Relaxed surfaces of Sc2B3In (P-3m1)

Miller indices refer to the conventional cell with roughly a = 3.2 Å, c = 18.0 Å. A slab's termination, or an adsorbate's site, needn't be the most stable one. Unless it was free, the lattice is the bulk crystal's, which may come from another functional.

A (0001) slab (6 B, 2 In and 4 Sc atoms), relaxed in r2SCAN:
12
Lattice="3.1852 0 0 -1.5926 2.7584 0 0 0 30.4094" pbc="T T F"
In 1.593 0.919 7.399
Sc 0 0 9.988
B 1.593 0.919 11.673
B 0 1.839 11.667
Sc 0 0 13.458
B 1.593 0.919 15.203
B 0 1.839 15.206
Sc 0 0 16.952
B 1.593 0.919 18.742
B 0 1.839 18.736
Sc 0 0 20.422
In 0 1.839 23.011
